Relaxed structures: amorphous Nb80La20 oxide

A learned potential made each cell by melting and quenching, and DFT then relaxed it at 0 K.

A cell of the glass, with its volume free (La6Nb24O69), relaxed in r2SCAN+rVV10:
99
Lattice="11.3958 0 0 0 11.3958 0 0 0 11.3958" pbc="T T T"
Nb 5.668 1.742 0.23
O 3.564 5.188 0.308
La 2.026 3.366 0.647
O 6.758 6.148 0.643
O 5.971 9.744 0.604
O 5.874 3.469 0.853
O 10.566 10.012 0.995
O 8.92 3.391 1.074
Nb 0.138 0.422 1.188
O 0.818 5.304 1.173
Nb 8.383 6.837 1.248
O 8.115 8.725 1.388
O 1.265 7.943 1.592
O 5.029 0.803 1.698
O 0.158 2.319 1.736
O 7.656 11.105 2.215
La 5.199 5.445 2.262
O 1.161 10.749 2.273
Nb 0.036 9.007 2.384
O 9.991 0.699 2.51
Nb 9.75 2.721 2.469
Nb 1.688 6.157 2.507
O 10.145 7.521 2.629
Nb 6.586 9.319 2.612
O 3.025 1.88 2.783
O 8.383 5.668 2.81
O 2.666 4.446 2.915
O 6.153 7.587 2.936
O 3.411 6.943 2.953
O 4.882 10.078 3.14
Nb 4.322 0.623 3.563
O 8.317 2.033 3.699
O 10.381 4.036 3.663
Nb 9.984 5.9 3.84
Nb 8.591 11.294 3.812
O 0.574 6.143 3.987
O 10.149 10.017 4.012
O 5.861 3.885 4.093
O 1.048 8.851 4.133
O 6.045 0.989 4.292
Nb 2.52 3.039 4.327
O 7.502 9.733 4.253
La 3.516 8.672 4.515
O 3.088 10.974 4.609
O 1.075 2.142 4.839
Nb 6.869 2.696 4.958
O 3.806 1.968 5.173
O 9.372 6.195 5.478
Nb 11.327 9.573 5.561
O 8.513 0.404 5.752
O 8.217 3.796 5.797
O 2.522 4.269 5.952
O 5.217 8.248 6.105
O 11.126 11.211 6.37
La 2.144 0.643 6.555
O 6.153 2.31 6.744
O 10.603 8.363 6.671
O 1.743 9.352 6.688
O 5.432 10.961 7.014
Nb 9.145 4.832 7.139
O 1.353 6.444 7.085
O 10.97 4.533 7.25
Nb 6.154 9.312 7.232
O 8.068 9.281 7.249
Nb 1.516 4.367 7.494
Nb 9.13 0.128 7.552
O 1.264 2.557 7.837
O 8.744 6.536 8.009
Nb 1.327 7.963 8.021
O 10.061 1.621 8.206
O 3.786 1.203 8.271
Nb 5.759 1.314 8.257
O 7.526 0.38 8.522
O 8.475 3.913 8.528
Nb 9.355 8.254 8.535
O 9.901 10.285 8.713
O 1.478 0.253 8.936
O 2.543 4.886 9.011
O 5.608 8.897 8.997
O 2.805 7.628 9.073
O 11.192 7.913 9.145
Nb 0.087 1.566 9.516
O 5.401 5.549 9.511
O 5.975 2.564 9.576
Nb 3.113 0.529 10.034
O 8.377 8.507 10.012
O 5.112 0.071 10.059
Nb 3.801 6.038 10.062
O 0.367 3.164 10.236
La 7.508 4.396 10.572
Nb 4.797 9.311 10.682
O 3.084 10.154 10.778
O 10.395 0.732 10.887
O 3.715 2.082 10.909
O 4.339 7.619 11.203
La 8.451 10.609 11.2
O 1.506 0.959 11.296
O 9.3 6.075 11.329
O 7.401 1.26 11.358

A cell of the glass, with its volume free (La6Nb24O69), relaxed in r2SCAN+rVV10:
99
Lattice="11.5276 0 0 0 11.5276 0 0 0 11.5276" pbc="T T T"
Nb 0.891 11.042 0.057
La 3.946 1.393 0.275
O 8.513 2.942 0.338
O 2.017 9.288 0.279
O 1.045 5.317 0.43
Nb 7.986 4.719 0.527
O 8.596 10.28 0.511
O 1.999 3.034 0.731
Nb 4.879 5.33 0.894
O 0.043 0.934 1.053
La 9.233 0.964 1.34
O 6.309 9.323 1.263
La 11.126 7.056 1.557
O 2.246 0.031 1.723
O 6.516 4.437 1.694
O 9.082 5.601 1.663
O 0.161 9.775 1.73
O 3.392 5.24 2.02
Nb 1.692 4.365 2.259
O 3.798 9.298 2.302
Nb 8.05 9.425 2.27
O 5.076 1.373 2.414
O 5.699 6.674 2.407
Nb 1.859 9.393 2.514
O 9.166 8.005 2.595
O 0.25 5.251 2.855
O 1.506 7.694 2.889
Nb 0.981 0.805 2.976
O 0.888 2.703 3.057
O 7.938 1.844 3.24
Nb 5.102 8.244 3.164
O 8.489 10.891 3.189
O 10.77 0.473 3.385
O 6.854 8.749 3.735
Nb 6.231 1.512 3.811
La 7.837 6.285 3.89
O 1.554 10.57 4.042
O 2.463 4.247 4.161
O 9.316 4.733 4.542
O 4.384 7.703 4.704
O 1.93 1.304 4.783
O 5.797 2.869 5.023
O 6.223 11.524 4.984
Nb 1.381 3.202 5.199
La 9.54 0.531 5.316
O 10.955 2.517 5.389
O 8.92 7.658 5.586
O 0.264 4.699 5.96
O 8.37 2.589 6.145
Nb 9.823 3.935 6.076
Nb 1.796 11.18 6.061
O 7.085 5.01 6.245
O 2.43 9.538 6.387
O 8.341 10.473 6.54
O 0.056 11.285 6.461
Nb 6.592 3.374 6.747
O 2.212 3.067 6.832
Nb 6.6 10.792 6.793
O 5.669 9.264 6.917
O 2.338 6.043 7.032
La 3.845 7.795 7.055
O 3.002 0.641 7.33
O 9.909 5.568 7.267
Nb 9.462 7.466 7.272
O 6.347 1.161 7.39
O 11.457 7.561 7.38
O 4.783 3.42 7.501
Nb 0.638 5.84 7.504
O 10.091 3.13 8.057
Nb 3.463 2.278 8.17
O 7.904 7.015 8.301
O 5.24 6.375 8.536
O 9.603 9.049 8.488
O 7.292 3.084 8.724
O 6.772 10.845 8.992
O 0.736 5.124 9.248
O 2.743 8.321 9.227
Nb 6.738 1.231 9.338
O 4.813 1.628 9.526
O 2.437 2.992 9.571
Nb 6.527 7.034 9.559
Nb 9.271 3.114 9.659
O 8.635 1.278 9.873
O 5.39 8.62 9.9
O 8.78 4.865 10.209
Nb 9.564 9.26 10.318
O 7.679 8.663 10.422
O 2.077 0.357 10.547
O 10.878 10.672 10.542
O 11.006 3.013 10.661
Nb 1.107 3.882 10.71
Nb 3.515 8.578 10.791
O 10.387 7.818 10.946
Nb 6.331 10.101 11.015
O 6.468 0.506 11.243
O 6.572 5.949 11.16
O 4.442 10.382 11.153
O 4.556 3.839 11.495
O 4.022 6.924 11.522

A cell of the glass, with its volume free (La6Nb24O69), relaxed in r2SCAN+rVV10:
99
Lattice="11.2903 0 0 0 11.2903 0 0 0 11.2903" pbc="T T T"
O 6.131 9.376 0.02
Nb 2.574 0.439 0.196
O 8.196 7.854 0.294
O 1.801 5.829 0.573
O 7.715 0.143 0.688
O 7.029 5.553 1.016
Nb 7.958 9.541 1.095
Nb 11.217 2.036 1.207
O 11.006 3.892 1.218
Nb 4.695 9.609 1.205
Nb 11.227 5.83 1.323
O 5.989 2.908 1.381
O 4.268 7.857 1.405
O 1.322 0.757 1.735
O 0.437 7.73 1.934
O 3.629 11.034 1.951
O 9.327 9.37 2.358
Nb 7.911 5.479 2.549
O 9.699 6.16 2.47
O 8.376 3.6 2.612
O 6.354 9.629 2.568
O 10.142 1.484 2.656
O 0.934 5.312 3.029
La 2.741 6.947 3.021
Nb 6.492 2.767 3.086
O 6.29 0.895 3.263
Nb 10.782 8.58 3.423
O 7.438 7.142 3.54
O 1.146 2.627 3.828
La 2.281 0.331 3.93
O 6.547 4.731 3.864
O 0.418 10.033 3.997
O 4.81 3.035 4.071
Nb 9.651 2.536 4.193
O 2.923 8.951 4.196
Nb 6.43 10.633 4.307
O 4.842 6.595 4.418
O 2.877 5 4.546
O 0.806 7.456 4.547
Nb 1.019 4.255 4.57
O 7.895 2.331 4.733
O 10.364 4.246 4.715
O 8.124 10.882 4.726
O 9.577 8.195 4.839
O 4.458 11.024 4.772
Nb 4.717 4.686 5.016
Nb 6.607 7.083 5.187
O 10.286 1.585 5.594
Nb 1.775 8.716 5.688
O 6.215 8.846 5.684
O 3.086 1.645 5.899
O 6.014 5.521 6.316
O 6.207 0.058 6.422
O 8.091 6.676 6.429
O 2.484 10.455 6.481
Nb 4.189 0.161 6.623
O 1.19 4.073 6.631
O 4.059 4.042 6.656
Nb 9.755 8.129 6.729
La 8.387 1.018 6.806
O 10.859 6.456 6.83
O 0.055 9.103 6.82
O 2.584 7.725 6.928
O 8.412 9.518 7.055
O 7.355 3.221 7.224
Nb 2.968 2.787 7.557
Nb 7.532 4.959 7.636
Nb 6.566 9.588 7.778
O 1.465 1.599 7.938
Nb 11.268 4.976 7.897
O 4.624 10.046 7.962
O 4.342 1.594 8.1
O 9.33 4.905 8.169
O 6.443 8.007 8.587
O 9.394 7.752 8.711
O 9.913 0.63 8.77
La 2.392 9.132 8.949
O 11.08 3.262 8.991
O 7.298 10.881 9.002
O 1.098 5.749 9.123
O 3.043 3.864 9.163
O 6.574 5.095 9.222
Nb 0.261 1.516 9.353
O 3.534 7.129 9.76
O 7.648 2.113 9.961
O 1.462 11.184 9.964
O 0.439 8.547 10.146
Nb 8.464 0.547 10.265
La 5.494 3.079 10.31
Nb 2.79 5.533 10.272
Nb 9.998 8.118 10.367
La 5.947 6.918 10.685
O 9.308 9.907 10.86
O 1.298 2.136 10.993
O 3.497 9.986 10.982
O 10.152 1.35 11.147
O 3.909 1.524 11.065
O 4.394 5.027 11.108
O 10.333 6.311 11.061

A cell of the glass, with its volume free (La6Nb24O69), relaxed in r2SCAN+rVV10:
99
Lattice="11.6719 0 0 0 11.6719 0 0 0 11.6719" pbc="T T T"
Nb 1.579 3.01 0.016
O 11.112 7.952 0
Nb 7.498 6.472 0.22
La 1.309 9.555 0.19
O 5.119 2.662 0.328
Nb 9.793 11.64 0.412
La 9.801 3.547 0.542
O 8.582 8.122 0.555
O 6.089 7.749 0.691
O 0.567 4.506 0.808
O 2.248 7.416 0.949
O 1.089 1.622 0.999
O 2.915 3.93 1.178
O 6.653 4.996 1.175
Nb 4.221 7.924 1.199
O 11.254 10.874 1.248
O 9.133 5.78 1.337
Nb 5.009 4.114 1.421
O 4.145 5.934 1.354
O 8.27 10.954 1.459
Nb 10.281 7.277 1.575
O 9.853 1.468 1.74
Nb 1.936 5.687 1.735
O 5.62 10.663 1.916
O 2.386 10.646 2.1
O 0.161 6.478 2.203
O 8.782 3.552 2.769
O 4.149 8.651 2.838
O 10.053 8.457 2.971
La 0.7 0.45 3.124
Nb 3.957 10.835 3.108
Nb 7.092 11.005 3.141
O 5.138 3.483 3.158
O 3.735 1.007 3.328
O 7.468 1.133 3.394
O 2.416 5.672 3.474
Nb 9.163 2.037 3.601
O 11.135 2.566 3.916
O 8.079 9.758 4.09
O 10.084 11.662 4.086
O 2.096 2.883 4.205
O 0.395 9.885 4.152
Nb 10.03 9.762 4.385
O 5.647 10.978 4.394
Nb 3.937 2.754 4.498
O 3.099 10.301 4.775
O 0.923 7.243 4.925
Nb 1.718 8.97 5.233
Nb 0.527 2.766 5.432
O 8.894 2.329 5.5
O 3.766 4.54 5.454
Nb 2.446 5.877 5.495
O 1.004 1.063 5.608
O 9.777 4.957 5.748
O 1.005 4.706 5.834
O 3.265 7.682 5.756
O 4.542 1.799 5.867
O 10.134 8.871 5.936
La 5.178 11.272 6.711
Nb 9.331 3.596 6.835
La 11.039 6.752 6.826
O 6.475 9.174 6.938
O 1.254 9.011 6.972
O 11.246 2.906 7.196
O 1.88 6.428 7.468
O 7.628 3.789 7.745
O 3.588 9.854 7.785
O 7.52 6.588 7.931
Nb 2.907 7.969 7.962
O 6.935 0.498 8.097
O 4.633 7.239 8.198
Nb 6.387 8.097 8.332
O 9.327 1.888 8.352
O 9.832 4.993 8.365
O 0.518 0.62 8.678
O 4.059 0.494 8.765
O 10.663 8.001 8.816
Nb 11.179 1.934 9.066
Nb 8.081 5.124 9.112
Nb 7.643 1.67 9.267
O 5.895 2.579 9.443
O 7.846 8.655 9.634
O 5.458 9.425 9.563
O 2.489 8.564 9.667
Nb 3.681 10.399 9.727
O 0.289 3.259 10.246
Nb 9.64 8.321 10.244
Nb 4.534 1.649 10.252
O 6.63 5.959 10.312
O 2.934 2.617 10.388
O 8.303 3.606 10.385
O 9.052 6.348 10.49
O 2.184 11.102 10.496
O 7.819 0.614 10.774
O 10.354 1.313 10.811
O 9.773 10.186 10.769
O 4.848 11.64 11.043
La 6.74 10.116 11.403
O 3.897 9.306 11.669
